Relaxed crystal structures

BaCa2Te3 (I4/mmm), relaxed in r2SCAN+rVV10:
{"group": "I4/mmm", "cell": {"a": 4.695, "c": 19.65}, "sites": [["Ba", "2a", 0, 0, 0], ["Ca", "4e", 0, 0, 0.3323], ["Te", "4e", 0, 0, 0.1732], ["Te", "2b", 0, 0, 0.5]]}

RaTe (Pm-3m), relaxed in r2SCAN+rVV10:
{"group": "Pm-3m", "cell": {"a": 4.31}, "sites": [["Ra", "1a", 0, 0, 0], ["Te", "1b", 0.5, 0.5, 0.5]]}
